Relaxed structures: amorphous Fe70B17P13

A learned potential made each cell by melting and quenching, and DFT then relaxed it at 0 K.

A cell of the glass, with its volume free (17 B, 70 Fe and 13 P atoms), relaxed in r2SCAN:
100
Lattice="10.2315 0 0 0 10.2315 0 0 0 10.2315" pbc="T T T"
Fe 9.903 0.692 0.226
Fe 6.569 4.104 0.248
B 1.127 9.338 0.347
Fe 5.093 2.195 0.397
Fe 9.62 8.068 0.364
Fe 8 6.06 0.624
Fe 7.691 9.343 1.011
P 3.979 4.045 1.136
Fe 1.989 0.763 1.236
Fe 9.118 3.469 1.241
Fe 1.699 4.831 1.237
Fe 3.861 6.251 1.189
B 1.015 2.707 1.367
B 7.01 2.598 1.59
P 8.418 1.104 1.846
P 6.039 6.168 1.768
Fe 2.763 8.731 1.831
Fe 5.323 8.259 1.937
Fe 10.073 6.174 1.974
B 1.985 6.785 2.047
Fe 0.019 9.36 2.219
Fe 6.176 0.604 2.258
P 3.928 0.634 2.453
Fe 8.152 7.462 2.63
Fe 2.766 2.691 2.652
Fe 7.464 4.71 2.692
Fe 5.289 2.721 2.785
Fe 0.146 1.505 2.853
Fe 0.4 3.915 3.228
Fe 4.661 4.903 3.247
B 1.434 5.75 3.33
Fe 7.809 2.483 3.524
P 6.714 9.008 3.509
Fe 3.339 6.795 3.707
Fe 0.95 7.812 3.728
Fe 1.994 0.091 3.834
Fe 8.304 0.197 3.96
Fe 5.852 6.916 4.104
Fe 4.533 9.527 4.138
B 0.045 9.888 4.331
Fe 2.534 4.431 4.474
P 1.455 2.3 4.568
B 4.507 3.285 4.649
P 8.838 4.146 4.6
Fe 5.983 1.376 4.916
Fe 6.406 4.155 4.94
Fe 7.926 6.131 4.858
Fe 8.884 8.247 4.869
Fe 0.152 5.89 5.018
P 2.707 8.533 4.969
Fe 9.511 2.086 5.327
Fe 3.462 1.475 5.364
Fe 6.511 9.211 5.705
B 9.464 0.001 5.838
Fe 4.362 5.231 5.937
B 7.867 0.676 5.99
Fe 4.539 7.722 6.022
Fe 0.695 8.74 6.103
Fe 2.11 6.616 6.199
B 4.804 0.02 6.352
Fe 1.135 3.755 6.384
Fe 1.116 1.133 6.612
Fe 7.569 2.673 6.585
Fe 4.911 2.861 6.652
Fe 8.906 4.658 6.805
Fe 6.88 6.985 6.782
Fe 2.864 9.551 7.034
B 0.621 5.53 7.196
Fe 9.456 7.03 7.197
B 9.75 2.825 7.282
Fe 8.277 9.122 7.266
Fe 6.421 0.731 7.517
Fe 6.364 4.653 7.546
B 5.044 6.309 7.559
P 2.814 3.032 7.689
Fe 9.163 0.991 7.857
B 1.163 6.938 8.135
Fe 5.277 8.803 8.068
Fe 4.063 1.143 8.181
Fe 3.331 7.013 8.323
Fe 0.489 9.028 8.485
P 6.157 2.666 8.601
P 7.944 5.733 8.593
Fe 2.01 4.992 8.707
Fe 4.393 4.454 8.89
Fe 1.506 1.075 8.964
Fe 8.54 3.387 8.982
B 7.033 9.779 9.033
Fe 7.684 7.854 9.183
B 8.762 9.669 9.333
Fe 2.835 9.455 9.439
Fe 10.058 5.651 9.485
Fe 5.779 6.421 9.474
P 0.505 3.41 9.799
Fe 7.442 1.403 9.993
B 3.473 0.985 10.125
Fe 2.646 2.846 10.075
Fe 1.651 7.256 10.216
P 4.219 7.993 10.161
Fe 5.297 10.018 10.219

A cell of the glass, with its volume free (17 B, 70 Fe and 13 P atoms), relaxed in r2SCAN:
100
Lattice="10.2419 0 0 0 10.2419 0 0 0 10.2419" pbc="T T T"
Fe 0.822 6.208 0.129
P 2.188 8.004 0.068
Fe 7.687 3.445 0.295
P 5.473 4.904 0.317
Fe 3.682 6.291 0.38
B 9.641 2.08 0.515
Fe 6.217 7.24 0.453
Fe 4.253 9.076 0.507
P 2.105 4.514 0.693
Fe 8.754 5.713 0.909
B 5.453 0.719 1.089
Fe 1.43 2.457 1.145
Fe 2.032 10.104 1.142
Fe 7.7 1.237 1.269
Fe 5.644 2.924 1.576
Fe 0.312 8.174 1.589
P 8.658 9.444 1.69
Fe 3.635 1.562 1.807
Fe 6.369 9.271 1.862
Fe 9.428 3.493 2.072
Fe 6.803 5.136 2.091
B 10.058 6.205 2.208
Fe 0.005 0.763 2.265
Fe 3.842 4.603 2.318
Fe 2.622 7.508 2.414
Fe 5.027 7.228 2.551
Fe 8.038 7.479 2.597
B 1.534 9.298 2.93
P 7.491 2.904 3.009
Fe 3.873 9.66 2.95
Fe 5.761 1.086 3.268
B 4.529 2.842 3.342
P 0.857 2.638 3.368
Fe 7.955 0.32 3.631
Fe 8.696 5.282 3.619
P 2.24 5.482 3.691
Fe 0.519 6.899 3.859
Fe 9.942 9.228 3.927
B 3.801 1.385 3.982
Fe 1.866 0.753 4.124
P 6.564 6.353 4.081
Fe 5.88 4.184 4.198
Fe 2.762 3.333 4.349
B 4.077 8.153 4.29
Fe 6.131 8.757 4.314
Fe 4.294 6.081 4.624
Fe 2.109 8.555 4.784
Fe 9.739 1.613 4.945
Fe 0.252 4.199 4.929
Fe 8.118 7.622 5.064
B 6.406 0.463 5.26
Fe 5.088 2.208 5.406
Fe 7.52 2.377 5.369
Fe 4.381 10.1 5.38
B 0.55 10.209 5.546
P 9.734 6.233 5.624
B 3.211 1.618 5.689
Fe 2.146 5.913 5.899
Fe 8.295 9.981 5.867
Fe 8.055 4.841 6.119
Fe 10.204 8.356 6.305
Fe 6.121 6.338 6.437
Fe 4.007 7.89 6.359
Fe 1.465 2.088 6.467
P 5.912 3.932 6.508
Fe 3.518 3.8 6.615
B 1.42 4.085 6.612
Fe 2.349 10.099 6.675
B 4.081 5.905 6.801
Fe 6.372 8.776 6.882
B 8.462 1.475 7.027
P 1.917 7.912 7.148
Fe 9.74 3.138 7.238
Fe 6.327 0.98 7.385
Fe 10.236 0.447 7.469
Fe 8.45 7.04 7.507
Fe 0.346 5.579 7.576
P 4.423 9.626 7.937
Fe 3.631 1.727 8.016
Fe 7.366 3.204 7.992
B 8.723 4.809 8.084
Fe 8.363 9.424 8.207
Fe 2.739 6.249 8.347
Fe 4.841 4.736 8.382
Fe 4.967 7.347 8.549
Fe 2.011 3.91 8.614
B 6.974 7.826 8.744
Fe 0.359 8.036 8.787
Fe 2.187 9.92 8.995
Fe 8.459 1.488 9.123
Fe 0.948 1.75 9.156
Fe 7.189 5.628 9.156
B 9.35 6.091 9.17
P 6.002 1.882 9.646
Fe 9.893 3.937 9.638
Fe 6.333 9.732 9.581
B 2.844 1.338 10.099
Fe 3.85 3.163 10.13
Fe 8.559 7.884 10.118
Fe 9.911 10.177 10.145

A cell of the glass, with its volume free (17 B, 70 Fe and 13 P atoms), relaxed in r2SCAN:
100
Lattice="10.2176 0 0 0 10.2176 0 0 0 10.2176" pbc="T T T"
Fe 8.547 5.019 0.039
B 9.88 0.939 0.069
Fe 7.967 2.396 0.094
P 0.061 6.714 0.083
Fe 6.303 6.249 0.392
Fe 4.133 0.71 0.464
Fe 6.065 8.816 0.466
Fe 1.55 0.874 0.919
Fe 0.341 9.012 0.944
Fe 2.658 3.212 0.953
B 4.069 8.916 0.981
P 6.42 0.911 1.097
Fe 8.449 7.615 1.058
Fe 10.14 2.987 1.208
Fe 2.028 6.807 1.322
Fe 6.643 3.948 1.516
Fe 4.21 5.151 1.693
Fe 8.974 0.884 1.92
B 7.742 5.846 1.929
Fe 9.95 5.378 1.973
B 6.748 7.403 2.159
Fe 4.727 2.644 2.293
Fe 4.7 7.627 2.412
Fe 2.572 9.107 2.47
Fe 7.23 9.411 2.547
P 3.035 1.15 2.573
P 2.048 4.974 2.709
P 9.314 8.936 2.803
Fe 4.975 10.189 2.838
Fe 7.001 1.921 3.038
Fe 6.004 5.764 3.146
Fe 1.845 2.839 3.233
Fe 8.031 4.4 3.44
Fe 0.722 0.268 3.52
Fe 9.51 2.505 3.685
Fe 8.282 7.018 3.675
B 6.006 3.673 3.795
Fe 2.846 6.834 3.827
Fe 0.623 7.676 3.793
Fe 4.084 4.504 3.959
P 9.88 5.579 4.211
B 6.614 0.077 4.3
Fe 6.277 8.072 4.335
B 2.111 8.853 4.567
B 7.943 1.115 4.653
B 4.709 6.667 4.671
Fe 4.116 8.802 4.788
Fe 2.849 0.682 4.867
Fe 1.566 4.838 5.017
Fe 8.476 9.319 5.039
Fe 5.213 1.54 5.079
P 1.093 2.364 5.216
Fe 7.268 2.981 5.35
B 5.202 3.634 5.415
Fe 6.317 5.417 5.579
Fe 0.655 9.587 5.831
Fe 3.236 2.987 5.924
Fe 8.784 4.728 5.921
Fe 9.38 1.571 5.981
P 7.608 7.324 6.042
Fe 9.905 7.063 6.128
Fe 2.188 7.289 6.134
Fe 3.889 5.339 6.263
P 5.117 9.86 6.575
Fe 7.065 0.923 6.696
Fe 5.117 7.516 6.716
Fe 1.774 1.379 7.187
Fe 0.433 3.45 7.233
P 1.696 5.281 7.23
Fe 2.745 9.314 7.23
P 8.984 9.759 7.259
Fe 5.536 3.37 7.386
B 0.739 8.354 7.4
Fe 4.195 1.357 7.791
Fe 8.016 3.498 7.783
Fe 6.94 8.873 7.822
Fe 7.273 6.122 7.972
Fe 9.719 5.52 8.141
B 3.622 7.491 8.141
Fe 3.004 3.703 8.242
Fe 9.133 1.526 8.368
Fe 4.856 5.55 8.44
Fe 1.623 7.114 8.66
Fe 9.273 7.916 8.675
Fe 4.574 9.302 8.831
Fe 0.594 9.935 8.774
B 5.715 7.467 8.888
B 2.609 0.452 8.999
Fe 6.349 0.958 9.006
B 9.6 3.519 9.166
Fe 1.029 2.234 9.28
P 6.595 4.28 9.347
B 3.067 2.028 9.466
B 7.403 7.686 9.484
Fe 1.002 4.662 9.814
Fe 4.897 2.947 9.949
P 3.19 5.134 9.954
Fe 2.446 8.938 10.009
Fe 8.259 9.811 10.006
Fe 4.053 7.152 10.148

A cell of the glass, with its volume free (17 B, 70 Fe and 13 P atoms), relaxed in r2SCAN:
100
Lattice="10.2052 0 0 0 10.2052 0 0 0 10.2052" pbc="T T T"
Fe 3.048 7.015 0.001
Fe 0.827 3.232 0.238
Fe 9.086 7.492 0.528
B 7.424 0.703 0.607
Fe 5.114 0.814 0.614
P 0.76 0.981 0.702
Fe 6.836 2.662 0.721
Fe 8.448 4.625 0.74
Fe 3.341 4.669 0.713
P 4.703 8.479 0.7
Fe 5.696 4.984 0.852
Fe 7.05 8.831 0.927
Fe 0.963 5.496 1.188
B 4.817 2.909 1.349
Fe 9.052 2.166 1.39
Fe 2.764 2.299 1.65
P 7.206 6.527 1.577
Fe 2.906 9.822 1.591
Fe 9.202 9.845 1.881
Fe 1.074 7.967 2.072
Fe 3.436 7.071 2.43
Fe 7.01 0.737 2.637
B 6.16 2.705 2.602
B 8.895 3.912 2.613
Fe 9.194 5.974 2.632
Fe 5.381 9.009 2.738
P 2.486 4.741 2.756
Fe 4.584 1.366 2.943
Fe 0.761 1.063 2.993
Fe 0.566 3.62 2.999
Fe 4.604 4.043 3.1
Fe 7.075 4.44 3.232
Fe 7.926 8.047 3.19
B 2.726 0.815 3.429
Fe 5.765 6.403 3.492
B 1.938 9.414 3.48
Fe 8.507 2.291 3.932
Fe 1.078 6.15 3.888
Fe 2.609 2.785 4.22
Fe 0.149 8.743 4.17
P 8.39 10.064 4.169
B 4.361 7.588 4.277
Fe 3.826 9.534 4.34
B 5.697 0.373 4.365
B 9.342 6.883 4.423
Fe 6.133 2.455 4.618
Fe 3.498 5.509 4.642
Fe 9.254 4.664 4.754
Fe 6.249 8.654 4.929
P 0.401 2.419 4.978
B 4.374 3.378 5.149
Fe 2.35 7.837 5.077
Fe 1.726 0.544 5.305
B 7.343 3.977 5.288
Fe 7.49 6.363 5.292
Fe 4.178 1.355 5.617
Fe 5.576 4.948 5.627
Fe 1.396 4.363 5.683
Fe 8.662 8.445 5.863
Fe 9.578 0.539 5.966
Fe 0.14 6.569 6.227
Fe 6.941 0.546 6.319
Fe 4.589 7.249 6.323
Fe 8.451 2.584 6.429
P 0.746 8.837 6.388
P 2.722 5.961 6.682
Fe 3.029 9.524 6.821
Fe 5.846 3.002 6.994
Fe 3.315 3.37 6.965
P 5.153 9.378 7.019
P 9.909 4.371 7.123
B 2.66 1.308 7.195
Fe 7.69 4.738 7.202
B 6.269 6.277 7.248
B 8.254 6.668 7.313
Fe 0.853 2.413 7.441
Fe 6.955 8.199 7.358
B 8.257 9.821 7.813
B 9.176 1.176 7.911
Fe 2.011 7.725 7.949
Fe 0.973 0.138 8.044
Fe 4.617 1.116 8.042
Fe 9.558 8.066 8.225
Fe 4.428 5.261 8.349
Fe 1.566 5.17 8.401
Fe 7.187 1.625 8.749
Fe 5.085 7.506 8.811
Fe 9.438 5.619 8.896
Fe 9.101 3.092 8.959
P 6.779 4.041 9.089
Fe 6.214 9.745 9.077
P 2.661 3.496 9.17
B 7.893 8.558 9.219
Fe 3.511 9.405 9.202
Fe 7.204 6.42 9.298
Fe 2.561 1.318 9.434
Fe 4.776 2.994 9.485
Fe 9.021 0.06 9.704
P 0.83 6.96 9.713
Fe 1.079 9.136 10.104
